Relaxed structures: P6/mmm TaB2(0001) on Pnma Cr3C(010)

6 cells of TaB2(0001) on 2 of Cr3C(010), with [1-100] along [100]; the film is strained by −2.8% and −3.3% in the plane and +2.9% along its normal. The learned potential PET-MAD placed the film on the substrate, for up to three pairs of terminations. DFT then relaxed up to 6 Å on each side of the interface, with the rest of the substrate held and the rest of the film rigid, and the same atoms of each slab alone.

The interface (48 B, 16 C, 48 Cr and 24 Ta atoms), relaxed in r2SCAN+rVV10:
136
Lattice="0 5.187 0 -8.9398 0 0 0 0 38.4" pbc="T T F"
C -6.895 0.693 6.535
C -2.425 0.693 6.535
Cr -6.059 2.507 6.509
Cr -1.589 2.507 6.509
C -8.753 3.287 6.534
C -4.283 3.287 6.534
Cr -5.119 5.1 6.506
Cr -0.649 5.1 6.506
Cr -8.255 1.655 7.524
Cr -3.785 1.655 7.524
Cr -7.392 4.248 7.522
Cr -2.922 4.248 7.522
Cr -5.992 0.909 8.402
Cr -1.522 0.909 8.402
Cr -5.18 3.505 8.405
Cr -0.711 3.505 8.405
Cr -8.232 0.158 9.602
Cr -3.762 0.158 9.602
C -4.761 1.926 9.638
C -0.291 1.926 9.638
Cr -7.412 2.753 9.601
Cr -2.942 2.753 9.601
C -6.411 4.521 9.64
C -1.941 4.521 9.64
Cr -5.991 0.904 10.908
Cr -1.521 0.904 10.908
Cr -5.184 3.497 10.908
Cr -0.714 3.497 10.908
Cr -8.226 1.69 11.634
Cr -3.756 1.69 11.634
Cr -7.419 4.283 11.634
Cr -2.949 4.283 11.634
C -7.023 0.654 12.911
C -2.553 0.654 12.911
Cr -6.016 2.464 12.911
Cr -1.546 2.464 12.911
C -8.622 3.247 12.911
C -4.152 3.247 12.911
Cr -5.159 5.058 12.911
Cr -0.689 5.058 12.911
Cr -8.241 1.676 14.162
Cr -3.771 1.681 14.163
Cr -7.404 4.275 14.163
Cr -2.933 4.27 14.162
Cr -1.528 0.91 14.943
Cr -5.999 0.953 14.938
Cr -5.176 3.547 14.939
Cr -0.707 3.503 14.943
Cr -8.305 0.13 16.148
Cr -2.871 2.724 16.148
Cr -3.756 0.149 16.155
C -4.767 2 16.163
C -0.392 1.968 16.228
Cr -7.418 2.742 16.155
C -6.408 4.592 16.162
C -1.843 4.561 16.227
Cr -6.116 1.085 17.489
Cr -5.059 3.682 17.492
Cr -1.672 0.939 17.608
Cr -0.562 3.533 17.609
Cr -8.397 1.315 18.084
Cr -3.929 1.37 18.062
Cr -2.778 3.908 18.083
Cr -7.247 3.963 18.062
Ta -6.323 0.031 20.082
Ta -1.846 2.509 20.074
Ta -4.851 2.624 20.082
Ta -0.389 5.103 20.074
Ta -7.828 2.579 20.184
Ta -3.346 5.172 20.184
B -7.823 0.834 21.771
B -1.857 0.832 21.773
B -4.845 0.859 21.763
B -6.328 1.712 21.774
B -3.354 1.713 21.767
B -0.374 1.687 21.753
B -3.352 3.428 21.771
B -0.378 3.426 21.773
B -6.33 3.453 21.763
B -7.821 4.306 21.767
B -4.846 4.305 21.774
B -1.861 4.28 21.753
Ta -7.824 2.567 23.468
Ta -4.84 2.572 23.478
Ta -1.863 2.563 23.47
Ta -6.335 5.165 23.479
Ta -3.351 5.161 23.468
Ta -0.372 5.157 23.47
B -7.822 0.838 25.175
B -4.842 0.838 25.175
B -1.862 0.838 25.175
B -6.332 1.702 25.175
B -3.353 1.702 25.175
B -0.372 1.702 25.175
B -6.332 3.431 25.175
B -3.353 3.431 25.175
B -0.372 3.431 25.175
B -7.822 4.296 25.175
B -4.842 4.296 25.175
B -1.862 4.296 25.175
Ta -7.822 2.567 26.88
Ta -4.842 2.567 26.88
Ta -1.862 2.567 26.88
Ta -6.332 5.16 26.88
Ta -3.353 5.16 26.88
Ta -0.372 5.16 26.88
B -7.823 0.838 28.577
B -4.843 0.838 28.577
B -1.863 0.838 28.577
B -6.332 1.703 28.578
B -3.352 1.703 28.578
B -0.372 1.703 28.578
B -6.333 3.432 28.577
B -3.353 3.432 28.577
B -0.373 3.432 28.577
B -7.822 4.296 28.578
B -4.842 4.296 28.578
B -1.862 4.296 28.578
Ta -7.822 2.565 30.277
Ta -4.842 2.565 30.277
Ta -1.862 2.565 30.277
Ta -6.332 5.159 30.277
Ta -3.352 5.159 30.277
Ta -0.372 5.159 30.277
B -7.82 0.835 31.951
B -4.84 0.835 31.951
B -1.861 0.835 31.951
B -6.33 1.701 31.952
B -3.35 1.701 31.952
B -0.37 1.701 31.952
B -6.33 3.429 31.951
B -3.35 3.429 31.951
B -0.37 3.429 31.951
B -7.82 4.294 31.952
B -4.84 4.294 31.952
B -1.86 4.294 31.952

The strained slab of P6/mmm TaB2(0001) alone (48 B and 24 Ta atoms), relaxed in r2SCAN+rVV10:
72
Lattice="0 5.187 0 -8.9398 0 0 0 0 25.6" pbc="T T F"
Ta -7.822 2.56 6.933
Ta -4.842 2.56 6.933
Ta -1.862 2.56 6.933
Ta -6.332 5.154 6.933
Ta -3.352 5.154 6.933
Ta -0.372 5.154 6.933
B -7.822 0.832 8.496
B -4.842 0.832 8.496
B -1.862 0.832 8.496
B -6.332 1.695 8.496
B -3.352 1.695 8.496
B -0.372 1.695 8.496
B -6.332 3.426 8.496
B -3.352 3.426 8.496
B -0.372 3.426 8.496
B -7.822 4.288 8.496
B -4.842 4.288 8.496
B -1.862 4.288 8.496
Ta -7.822 2.56 10.188
Ta -4.842 2.56 10.188
Ta -1.862 2.56 10.188
Ta -6.332 5.154 10.188
Ta -3.352 5.154 10.188
Ta -0.372 5.154 10.188
B -7.822 0.831 11.89
B -4.842 0.831 11.89
B -1.862 0.831 11.89
B -6.332 1.696 11.89
B -3.352 1.696 11.89
B -0.372 1.696 11.89
B -6.332 3.425 11.89
B -3.352 3.425 11.89
B -0.372 3.425 11.89
B -7.822 4.289 11.89
B -4.842 4.289 11.89
B -1.862 4.289 11.89
Ta -7.822 2.56 13.594
Ta -4.842 2.56 13.594
Ta -1.862 2.56 13.594
Ta -6.332 5.154 13.594
Ta -3.352 5.154 13.594
Ta -0.372 5.154 13.594
B -7.822 0.832 15.292
B -4.843 0.832 15.292
B -1.863 0.832 15.292
B -6.331 1.696 15.293
B -3.351 1.696 15.293
B -0.371 1.696 15.293
B -6.332 3.425 15.292
B -3.353 3.425 15.292
B -0.373 3.425 15.292
B -7.821 4.29 15.293
B -4.841 4.29 15.293
B -1.861 4.29 15.293
Ta -7.821 2.559 16.992
Ta -4.841 2.559 16.992
Ta -1.861 2.559 16.992
Ta -6.331 5.152 16.992
Ta -3.351 5.152 16.992
Ta -0.371 5.152 16.992
B -7.819 0.829 18.666
B -4.84 0.829 18.666
B -1.86 0.829 18.666
B -6.329 1.694 18.667
B -3.349 1.694 18.667
B -0.369 1.694 18.667
B -6.33 3.422 18.666
B -3.35 3.422 18.666
B -0.37 3.422 18.666
B -7.819 4.288 18.667
B -4.839 4.288 18.667
B -1.859 4.288 18.667

The interface (48 B, 16 C, 48 Cr and 24 Ta atoms), relaxed in r2SCAN+rVV10:
136
Lattice="0 5.187 0 -8.9398 0 0 0 0 38.4" pbc="T T F"
C -6.895 0.693 6.806
C -2.425 0.693 6.806
Cr -6.059 2.507 6.781
Cr -1.589 2.507 6.781
C -8.753 3.287 6.806
C -4.283 3.287 6.806
Cr -5.119 5.1 6.778
Cr -0.649 5.1 6.778
Cr -8.255 1.655 7.795
Cr -3.785 1.655 7.795
Cr -7.392 4.248 7.794
Cr -2.922 4.248 7.794
Cr -5.992 0.909 8.674
Cr -1.522 0.909 8.674
Cr -5.18 3.505 8.676
Cr -0.711 3.505 8.676
Cr -8.232 0.158 9.874
Cr -3.762 0.158 9.874
C -4.761 1.926 9.91
C -0.291 1.926 9.91
Cr -7.412 2.753 9.873
Cr -2.942 2.753 9.873
C -6.411 4.521 9.912
C -1.941 4.521 9.912
Cr -5.991 0.904 11.18
Cr -1.521 0.904 11.18
Cr -5.184 3.497 11.18
Cr -0.714 3.497 11.18
Cr -8.226 1.69 11.906
Cr -3.756 1.69 11.906
Cr -7.419 4.283 11.906
Cr -2.949 4.283 11.906
C -7.023 0.654 13.182
C -2.553 0.654 13.182
Cr -6.016 2.464 13.182
Cr -1.546 2.464 13.182
C -8.622 3.247 13.182
C -4.152 3.247 13.182
Cr -5.159 5.058 13.182
Cr -0.689 5.058 13.182
Cr -8.236 1.69 14.442
Cr -2.939 4.283 14.442
Cr -3.742 1.692 14.453
Cr -7.433 4.286 14.453
Cr -6.025 0.932 15.195
Cr -1.513 0.922 15.223
Cr -5.149 3.525 15.195
Cr -0.722 3.516 15.222
C -4.658 1.927 16.333
C -6.516 4.521 16.332
Cr -3.658 0.158 16.467
Cr -7.516 2.751 16.466
Cr -8.396 0.131 16.564
C -0.461 1.992 16.594
Cr -2.777 2.724 16.565
C -1.773 4.586 16.595
Cr -5.996 0.967 17.549
Cr -5.178 3.561 17.549
Cr -1.517 0.87 17.903
Cr -0.716 3.463 17.903
Cr -7.152 4.325 18.349
Cr -4.023 1.733 18.351
Cr -7.992 1.702 18.692
Cr -3.179 4.295 18.692
B -6.306 2.58 19.67
B -4.864 5.173 19.672
B -6.386 0.82 19.807
B -4.784 3.413 19.808
B -3.276 0.838 20.016
B -0.426 0.848 19.98
B -0.42 2.56 19.986
B -7.894 3.432 20.016
B -1.805 3.441 19.98
B -1.811 5.153 19.986
B -3.261 2.577 20.056
B -7.909 5.17 20.057
Ta -7.813 1.728 21.649
Ta -4.871 1.729 21.573
Ta -6.299 4.323 21.573
Ta -3.357 4.322 21.65
Ta -1.861 1.738 21.72
Ta -0.37 4.331 21.72
B -6.325 0.86 23.319
B -3.368 0.863 23.341
B -6.325 2.586 23.322
B -7.802 3.456 23.341
B -4.846 3.453 23.319
B -4.845 5.18 23.322
B -0.357 0.868 23.355
B -3.367 2.589 23.354
B -0.357 2.591 23.358
B -1.873 3.461 23.355
B -7.803 5.182 23.354
B -1.873 5.185 23.358
Ta -7.82 1.724 25.054
Ta -4.84 1.724 25.054
Ta -1.86 1.724 25.054
Ta -6.33 4.317 25.054
Ta -3.35 4.317 25.054
Ta -0.37 4.317 25.054
B -6.33 0.859 26.758
B -3.35 0.859 26.758
B -0.37 0.859 26.758
B -6.33 2.588 26.758
B -3.35 2.588 26.758
B -0.37 2.588 26.758
B -7.82 3.453 26.758
B -4.84 3.453 26.758
B -1.86 3.453 26.758
B -7.82 5.182 26.758
B -4.84 5.182 26.758
B -1.86 5.182 26.758
Ta -7.818 1.723 28.483
Ta -4.838 1.723 28.483
Ta -1.858 1.723 28.483
Ta -6.328 4.316 28.483
Ta -3.349 4.316 28.483
Ta -0.368 4.316 28.483
B -6.331 0.859 30.135
B -3.351 0.859 30.135
B -0.371 0.859 30.135
B -6.331 2.588 30.134
B -3.351 2.588 30.134
B -0.371 2.588 30.134
B -7.821 3.453 30.135
B -4.841 3.453 30.135
B -1.861 3.453 30.135
B -7.821 5.181 30.134
B -4.841 5.181 30.134
B -1.861 5.181 30.134
Ta -7.822 1.724 31.71
Ta -4.842 1.724 31.71
Ta -1.862 1.724 31.71
Ta -6.332 4.317 31.71
Ta -3.352 4.317 31.71
Ta -0.372 4.317 31.71

The strained slab of P6/mmm TaB2(0001) alone (48 B and 24 Ta atoms), relaxed in r2SCAN+rVV10:
72
Lattice="0 5.187 0 -8.9398 0 0 0 0 25.6" pbc="T T F"
B -6.329 0.814 6.97
B -3.349 0.814 6.97
B -0.369 0.814 6.97
B -6.329 2.543 6.97
B -3.349 2.543 6.97
B -0.369 2.543 6.97
B -7.819 3.407 6.97
B -4.839 3.407 6.97
B -1.859 3.407 6.97
B -7.819 5.137 6.97
B -4.839 5.137 6.97
B -1.859 5.137 6.97
Ta -7.819 1.679 8.65
Ta -4.839 1.679 8.65
Ta -1.859 1.679 8.65
Ta -6.329 4.272 8.65
Ta -3.349 4.272 8.65
Ta -0.369 4.272 8.65
B -6.329 0.814 10.314
B -3.349 0.814 10.314
B -0.369 0.814 10.314
B -6.329 2.543 10.314
B -3.349 2.543 10.314
B -0.369 2.543 10.314
B -7.819 3.407 10.314
B -4.839 3.407 10.314
B -1.859 3.407 10.314
B -7.819 5.137 10.314
B -4.839 5.137 10.314
B -1.859 5.137 10.314
Ta -7.819 1.679 12.008
Ta -4.839 1.679 12.008
Ta -1.859 1.679 12.008
Ta -6.329 4.272 12.008
Ta -3.349 4.272 12.008
Ta -0.369 4.272 12.008
B -6.329 0.814 13.712
B -3.349 0.814 13.712
B -0.369 0.814 13.712
B -6.329 2.543 13.712
B -3.349 2.543 13.712
B -0.369 2.543 13.712
B -7.819 3.408 13.712
B -4.839 3.408 13.712
B -1.859 3.408 13.712
B -7.819 5.137 13.712
B -4.839 5.137 13.712
B -1.859 5.137 13.712
Ta -7.818 1.677 15.436
Ta -4.838 1.677 15.436
Ta -1.858 1.677 15.436
Ta -6.328 4.271 15.436
Ta -3.348 4.271 15.436
Ta -0.368 4.271 15.436
B -6.331 0.814 17.088
B -3.351 0.814 17.088
B -0.371 0.814 17.088
B -6.33 2.543 17.088
B -3.35 2.543 17.088
B -0.37 2.543 17.088
B -7.821 3.407 17.088
B -4.841 3.407 17.088
B -1.861 3.407 17.088
B -7.82 5.136 17.088
B -4.84 5.136 17.088
B -1.86 5.136 17.088
Ta -7.821 1.678 18.664
Ta -4.841 1.678 18.664
Ta -1.861 1.678 18.664
Ta -6.331 4.272 18.664
Ta -3.351 4.272 18.664
Ta -0.371 4.272 18.664

The interface (48 B, 16 C, 48 Cr and 24 Ta atoms), relaxed in r2SCAN+rVV10:
136
Lattice="0 5.187 0 -8.9398 0 0 0 0 40.32" pbc="T T F"
Cr -8.333 1.56 7.299
Cr -3.863 1.56 7.299
Cr -7.313 4.159 7.297
Cr -2.843 4.159 7.297
Cr -6.011 2.429 8.202
Cr -1.541 2.429 8.202
Cr -5.166 5.018 8.202
Cr -0.696 5.018 8.202
C -6.934 0.665 8.312
C -2.464 0.665 8.312
C -8.708 3.258 8.31
C -4.238 3.258 8.31
Cr -8.265 1.634 9.515
Cr -3.795 1.634 9.515
Cr -7.385 4.229 9.519
Cr -2.915 4.229 9.519
Cr -6.033 0.919 10.284
Cr -1.563 0.919 10.284
Cr -5.141 3.512 10.284
Cr -0.671 3.512 10.284
C -4.789 1.942 11.543
C -0.319 1.942 11.543
C -6.383 4.535 11.546
C -1.913 4.535 11.546
Cr -8.252 0.158 11.568
Cr -3.782 0.158 11.568
Cr -7.394 2.751 11.569
Cr -2.924 2.751 11.569
Cr -5.991 0.904 12.833
Cr -1.521 0.904 12.833
Cr -5.184 3.497 12.833
Cr -0.714 3.497 12.833
Cr -8.226 1.69 13.559
Cr -3.756 1.69 13.559
Cr -7.419 4.283 13.559
Cr -2.949 4.283 13.559
C -7.034 0.64 14.825
C -2.554 0.659 14.817
Cr -6.012 2.451 14.835
Cr -1.569 2.49 14.82
C -4.142 3.233 14.825
C -8.621 3.253 14.817
Cr -5.163 5.045 14.835
Cr -0.666 5.084 14.821
Cr -8.181 1.706 16.124
Cr -3.771 1.668 16.139
Cr -7.404 4.261 16.139
Cr -2.994 4.299 16.124
Cr -6.037 0.904 16.837
Cr -1.553 0.966 16.766
Cr -5.138 3.498 16.837
Cr -0.683 3.559 16.766
C -0.302 1.977 17.903
C -1.934 4.57 17.903
C -4.678 1.83 18.006
C -6.498 4.424 18.006
Cr -8.217 0.198 18.199
Cr -2.959 2.792 18.199
Cr -3.484 0.263 18.675
Cr -7.692 2.857 18.676
Cr -5.897 0.797 19.174
Cr -5.278 3.39 19.174
Cr -1.319 0.979 19.273
Cr -0.918 3.572 19.273
Ta -3.328 2.2 21.071
Ta -7.848 4.793 21.071
Ta -6.347 2.218 21.299
Ta -4.83 4.811 21.299
Ta -0.362 2.217 21.366
Ta -1.875 4.81 21.365
B -6.339 0.478 22.901
B -3.363 0.502 22.916
B -0.365 0.474 22.922
B -7.814 1.331 22.9
B -4.84 1.359 22.89
B -1.877 1.352 22.93
B -7.814 3.095 22.916
B -4.838 3.071 22.901
B -1.872 3.068 22.923
B -3.363 3.925 22.9
B -0.36 3.945 22.93
B -6.337 3.953 22.89
Ta -6.335 2.212 24.605
Ta -3.359 2.212 24.649
Ta -0.372 2.211 24.609
Ta -7.818 4.805 24.649
Ta -4.842 4.805 24.605
Ta -1.865 4.805 24.609
B -6.333 0.483 26.321
B -3.353 0.483 26.321
B -0.374 0.483 26.321
B -7.823 1.347 26.321
B -4.843 1.347 26.321
B -1.863 1.347 26.321
B -7.823 3.076 26.321
B -4.843 3.076 26.321
B -1.863 3.076 26.321
B -6.333 3.941 26.321
B -3.353 3.941 26.321
B -0.374 3.941 26.321
Ta -6.333 2.212 28.025
Ta -3.353 2.212 28.025
Ta -0.374 2.212 28.025
Ta -7.823 4.805 28.025
Ta -4.843 4.805 28.025
Ta -1.863 4.805 28.025
B -6.334 0.483 29.723
B -3.354 0.483 29.723
B -0.374 0.483 29.723
B -7.823 1.348 29.723
B -4.843 1.348 29.723
B -1.863 1.348 29.723
B -7.824 3.077 29.723
B -4.844 3.077 29.723
B -1.865 3.077 29.723
B -6.333 3.941 29.723
B -3.353 3.941 29.723
B -0.373 3.941 29.723
Ta -6.333 2.21 31.423
Ta -3.353 2.21 31.423
Ta -0.373 2.21 31.423
Ta -7.823 4.804 31.423
Ta -4.843 4.804 31.423
Ta -1.863 4.804 31.423
B -6.331 0.48 33.096
B -3.352 0.48 33.096
B -0.371 0.48 33.096
B -7.821 1.346 33.097
B -4.841 1.346 33.097
B -1.861 1.346 33.097
B -7.821 3.074 33.096
B -4.841 3.074 33.096
B -1.861 3.074 33.096
B -6.331 3.939 33.097
B -3.351 3.939 33.097
B -0.371 3.939 33.097
